Relaxed crystal structures

CdSiAsP (Cc), relaxed in r2SCAN+rVV10:
{"group": "Cc", "cell": {"a": 8.192, "b": 8.187, "c": 6.76, "beta": 128.08}, "sites": [["Cd", "4a", 0.994, 0.8833, 0], ["Si", "4a", 0.5068, 0.87, 0], ["As", "4a", 0.3989, 0.8939, 0.2507], ["P", "4a", 0.3553, 0.3511, 0.2489]]}
